Relaxed structures from a DFT study of Re on Ti's site in Ti (P63/mmc)

They can include metastable forms and reference structures, such as a clean host or a free molecule. Learned potentials proposed many of the starting structures, and made any amorphous part.

A periodic cell (ReTi95), relaxed in PBEsol:
96
Lattice="11.6032 0 0 -5.8016 10.0487 0 0 0 13.7671" pbc="T T T"
Ti 5.75 1.691 1.142
Ti 8.648 1.651 1.142
Ti 2.597 1.768 1.142
Re -0.355 1.884 1.142
Ti 4.364 4.145 1.142
Ti 7.252 4.191 1.142
Ti -1.454 4.251 1.142
Ti 1.508 4.279 1.143
Ti -2.937 6.74 1.142
Ti -0.02 6.735 1.142
Ti 2.874 6.719 1.142
Ti 5.847 6.714 1.142
Ti 4.305 9.123 1.143
Ti 1.413 9.217 1.142
Ti -1.54 9.266 1.142
Ti -4.577 9.429 1.142
Ti 7.257 0.818 3.439
Ti 10.24 0.784 3.368
Ti 4.322 0.869 3.398
Ti 0.094 3.304 3.367
Ti 5.861 3.343 3.447
Ti 8.783 3.307 3.395
Ti 7.291 5.819 3.446
Ti -1.427 5.872 3.439
Ti 4.372 5.853 3.402
Ti -2.939 8.387 3.4
Ti -0.027 8.393 3.425
Ti 1.444 0.841 3.492
Ti 2.969 3.38 3.465
Ti 1.452 5.882 3.451
Ti 5.813 8.305 3.466
Ti 2.888 8.368 3.45
Ti -0.004 1.68 5.715
Ti 2.909 1.684 5.738
Ti 5.8 1.661 5.721
Ti 8.723 1.651 5.705
Ti -1.417 4.186 5.705
Ti 1.462 4.185 5.729
Ti 4.393 4.192 5.738
Ti 7.312 4.155 5.732
Ti -2.886 6.711 5.722
Ti 0.012 6.715 5.739
Ti 2.939 6.681 5.722
Ti 5.821 6.666 5.737
Ti -4.352 9.203 5.74
Ti -1.467 9.225 5.708
Ti 1.446 9.198 5.739
Ti 4.362 9.207 5.729
Ti 1.46 0.836 8.026
Ti 4.365 0.837 8.026
Ti 7.273 0.848 8.026
Ti 10.155 0.82 8.026
Ti 5.829 3.34 8.026
Ti 8.755 3.323 8.026
Ti 0.019 3.361 8.026
Ti 2.917 3.358 8.026
Ti -1.446 5.843 8.026
Ti 7.277 5.848 8.026
Ti 1.465 5.869 8.026
Ti 4.365 5.857 8.026
Ti -2.89 8.367 8.026
Ti -0.017 8.387 8.026
Ti 2.904 8.363 8.026
Ti 5.804 8.361 8.026
Ti -0.004 1.68 10.336
Ti 2.91 1.684 10.313
Ti 5.801 1.66 10.33
Ti 8.723 1.651 10.346
Ti -1.416 4.186 10.347
Ti 1.463 4.185 10.323
Ti 4.393 4.192 10.314
Ti 7.312 4.155 10.32
Ti -2.886 6.711 10.33
Ti 0.012 6.715 10.312
Ti 2.939 6.68 10.329
Ti 5.821 6.666 10.314
Ti -4.352 9.203 10.311
Ti -1.467 9.225 10.344
Ti 1.446 9.198 10.313
Ti 4.362 9.207 10.323
Ti 1.445 0.84 12.558
Ti 7.258 0.818 12.612
Ti 5.861 3.343 12.605
Ti 2.969 3.379 12.587
Ti 7.291 5.818 12.605
Ti -1.426 5.871 12.612
Ti 1.452 5.881 12.601
Ti 4.372 5.853 12.65
Ti 5.813 8.305 12.586
Ti -0.027 8.393 12.626
Ti 2.888 8.368 12.601
Ti 10.241 0.784 12.684
Ti 4.322 0.869 12.653
Ti 0.095 3.304 12.685
Ti 8.783 3.306 12.656
Ti -2.939 8.387 12.651
